Relaxed point defects in NaSc3H14P8O24 (P-1)

Each is one defect in a periodic cell, named by the atoms that it adds and removes. Nearby atoms may have rearranged, and its site needn't be the most stable one. Unless it was free, the lattice is the bulk crystal's, which may come from another functional.

One O vacancy (H28Na2O47P16Sc6), relaxed in r2SCAN:
99
Lattice="3.741 -4.8541 -8.2452 -5.5229 -9.4161 -0.0935 -16.5684 -14.1939 -8.4181" pbc="T T T"
O -17.462 -26.266 -16.146
O -14.614 -22.924 -15.512
P -17.426 -25.584 -14.706
H -13.054 -20.207 -14.02
H -10.723 -16.621 -14.017
O -8.187 -15.381 -13.955
O -18.586 -26.135 -13.932
P -12.012 -20.982 -13.473
H -12.631 -22.178 -13.068
O -16.104 -22.387 -12.908
Sc -7.321 -16.6 -12.52
O -11.468 -20.248 -12.272
H -14.494 -21.035 -11.798
O -19.491 -24.255 -11.73
P -15.583 -21.887 -11.593
O -6.55 -14.897 -11.575
O -9.069 -16.327 -11.33
H -9.243 -14.508 -11.198
O -13.83 -17.756 -11.149
H -11.385 -16.56 -11.023
O -16.542 -21.195 -10.671
O -9.467 -13.701 -10.683
P -10.157 -16.976 -10.503
O -3.645 -11.829 -10.504
P -19.098 -23.662 -10.403
O -10.144 -18.47 -10.397
O -19.277 -22.173 -10.267
Sc -18.388 -20.301 -10.32
P -6.171 -14.298 -10.243
Sc -5.491 -10.929 -10.168
O -6.372 -12.812 -10.11
H -12.245 -14.581 -10.044
H -4.836 -14.614 -9.979
P -13.809 -18.375 -9.77
O -12.894 -19.601 -9.661
P -0.866 -9.005 -9.614
H -15.093 -18.847 -9.482
H -2.145 -9.46 -9.281
O -6.992 -14.962 -9.062
O -14.401 -14.891 -9.117
O -10.064 -16.342 -9.05
H -6.702 -15.908 -8.889
H -14.136 -15.844 -8.946
O -13.461 -17.315 -8.706
O -0.472 -7.938 -8.573
H -7.957 -11.388 -8.466
H -17.804 -16.881 -8.366
H -10.465 -16.931 -8.353
Na -9.209 -14.16 -8.405
Na -1.819 -14.161 -8.416
H -0.5 -11.486 -8.427
O -17.872 -20.374 -8.245
O -4.949 -10.997 -8.097
H -11.702 -12.423 -7.904
H -4.263 -12.451 -7.847
O -8.351 -11.977 -7.767
O -11.422 -13.372 -7.733
O -3.983 -13.401 -7.675
H -16.187 -18.89 -7.494
H -3.326 -9.474 -7.288
P -17.479 -19.326 -7.187
O -5.527 -8.71 -7.153
P -4.619 -9.94 -7.025
H -6.157 -13.799 -6.818
H -13.563 -13.723 -6.782
O -12.019 -15.522 -6.684
Sc -12.932 -17.378 -6.649
P -4.824 -14.076 -6.509
P -12.224 -14.038 -6.54
O -0.777 -9.902 -6.463
Sc 0.053 -8.017 -6.506
O 0.955 -6.14 -6.545
O -8.287 -9.843 -6.428
O -14.771 -16.429 -6.34
P -8.25 -11.337 -6.316
O -1.78 -7.102 -6.159
O -8.891 -14.624 -6.135
H -7.01 -11.735 -5.81
H -9.129 -13.828 -5.612
O -4.635 -10.546 -5.638
O -9.32 -11.998 -5.475
O -11.824 -13.447 -5.212
P -2.759 -6.437 -5.236
O 1.02 -4.052 -5.078
H -3.833 -7.309 -5.048
O -7.025 -8.125 -4.529
Sc -3.671 -11.783 -4.261
O -2.253 -5.942 -3.913
H -5.379 -6.781 -3.46
P -6.454 -7.642 -3.228
O -5.405 -11.512 -3.033
H -5.584 -9.671 -2.971
O -10.193 -12.957 -2.848
H -7.719 -11.723 -2.701
O -5.828 -8.878 -2.445
P -0.964 -2.728 -2.099
O -0.965 -4.222 -1.977
O -3.702 -5.383 -1.295
O -0.856 -2.087 -0.648
